Relaxed surfaces of YPt3Si (P4mm)

Miller indices refer to the conventional cell with roughly a = 4.0 Å, c = 5.5 Å. A slab's termination, or an adsorbate's site, needn't be the most stable one. Unless it was free, the lattice is the bulk crystal's, which may come from another functional.

A (111) slab (18 Pt, 6 Si and 6 Y atoms), relaxed in r2SCAN with the first 10 atoms held:
30
Lattice="5.6832 0 0 2.8416 6.1615 0 0 0 28.9487" pbc="T T F"
Si 2.842 5.824 12.693
Y 2.842 0.901 13.337
Pt 4.262 4.038 13.366
Pt 7.104 4.038 13.366
Pt 5.683 1.667 13.735
Si 5.683 4.513 15.214
Pt 1.421 2.728 15.887
Pt 4.262 2.728 15.887
Y 2.842 5.752 15.858
Pt 2.842 0.356 16.256
Si 5.683 2.362 7.607
Pt 1.388 0.678 8.374
Pt 4.296 0.678 8.374
Y 2.842 3.914 8.515
Pt 5.683 4.412 8.54
Si 2.842 0.967 10.171
Y 5.683 2.352 10.794
Pt 4.28 5.316 10.848
Pt 7.086 5.316 10.848
Pt 2.842 2.957 11.228
Si 2.842 3.214 17.712
Pt 1.398 1.476 18.427
Pt 4.285 1.476 18.427
Y 5.683 4.442 18.472
Pt 2.842 5.202 18.743
Si 5.683 1.678 20.46
Y 2.842 3.042 20.763
Pt 4.378 6.092 20.792
Pt 6.989 6.092 20.792
Pt 5.683 3.794 21.288

A (001) slab (9 Pt, 3 Si and 3 Y atoms), relaxed in r2SCAN with the first 5 atoms held:
15
Lattice="4.0186 0 0 0 4.0186 0 0 0 29.7671" pbc="T T F"
Pt 2.009 0 13.117
Pt 0 2.009 13.117
Si 2.009 2.009 14.391
Y 0 0 15.787
Pt 2.009 2.009 16.65
Pt 2.009 0 7.778
Pt 0 2.009 7.778
Si 2.009 2.009 8.931
Y 0 0 10.352
Pt 2.009 2.009 11.183
Pt 2.009 0 18.61
Pt 0 2.009 18.61
Si 2.009 2.009 19.864
Y 0 0 21.1
Pt 2.009 2.009 22.124

A (110) slab (36 Pt, 12 Si and 12 Y atoms), relaxed in r2SCAN:
60
Lattice="5.6832 0 0 0 10.9342 0 0 0 32.3496" pbc="T T F"
Si 0 1.499 7.577
Pt 0 10.173 7.562
Y 2.842 10.756 7.894
Pt 1.384 2.544 9.107
Pt 4.299 2.544 9.107
Pt 1.31 8.396 9.112
Pt 4.373 8.396 9.112
Si 2.842 6.937 10.184
Pt 2.842 4.662 10.307
Y 0 10.88 10.417
Y 0 5.3 10.462
Si 2.842 1.437 10.587
Pt 2.842 10.113 10.631
Pt 1.433 2.788 11.938
Pt 4.25 2.788 11.938
Pt 1.439 8.031 11.89
Pt 4.244 8.031 11.89
Y 2.842 5.429 13.173
Pt 0 10.094 13.244
Si 0 1.431 13.287
Pt 0 4.66 13.372
Si 0 6.905 13.368
Y 2.842 10.897 13.409
Pt 1.413 2.67 14.765
Pt 4.27 2.67 14.765
Pt 1.419 8.218 14.753
Pt 4.264 8.218 14.753
Pt 2.842 4.654 16.095
Si 2.842 6.907 16.13
Y 0 10.882 16.127
Si 2.842 1.44 16.22
Y 0 5.415 16.222
Pt 2.842 10.121 16.254
Pt 1.419 2.751 17.596
Pt 4.264 2.751 17.596
Pt 1.413 8.137 17.585
Pt 4.27 8.137 17.585
Y 2.842 5.43 18.941
Si 0 1.438 18.982
Pt 0 10.127 18.978
Pt 0 4.627 19.105
Si 0 6.899 19.062
Y 2.842 10.896 19.176
Pt 1.433 8.255 20.411
Pt 4.25 8.255 20.411
Pt 1.439 2.564 20.46
Pt 4.244 2.564 20.46
Pt 2.842 4.646 21.718
Si 2.842 6.904 21.763
Y 0 5.413 21.933
Y 0 10.767 21.887
Pt 2.842 10.13 22.043
Si 2.842 1.47 22.166
Pt 1.31 2.929 23.238
Pt 4.373 2.929 23.238
Pt 1.384 8.011 23.242
Pt 4.299 8.011 23.242
Y 2.842 5.288 24.455
Pt 0 4.706 24.787
Si 0 6.966 24.773

A (101) slab (15 Pt, 5 Si and 5 Y atoms), relaxed in r2SCAN with the first 10 atoms held:
25
Lattice="4.0186 0 0 0 6.7852 0 0 0 30.3821" pbc="T T F"
Pt 2.009 4.262 12.545
Pt 2.009 1.514 13.018
Y 0 6.414 14.126
Pt 0 3.072 14.164
Si 2.009 4.099 14.918
Pt 2.009 1.882 15.783
Pt 2.009 5.919 16.256
Pt 0 0.692 17.402
Y 0 4.033 17.364
Si 2.009 1.718 18.156
Pt 0 1.186 7.901
Y 0 4.937 8.095
Si 2.009 2.211 8.189
Pt 2.009 6.706 9.281
Pt 2.009 3.897 9.754
Y 0 2.117 10.941
Pt 0 5.471 10.962
Si 2.009 6.486 11.675
Pt 2.009 6.326 19.057
Pt 2.009 3.56 19.417
Pt 0 5.154 20.591
Y 0 1.675 20.769
Si 2.009 5.996 21.549
Pt 2.009 3.699 22.052
Pt 2.009 1.148 22.693
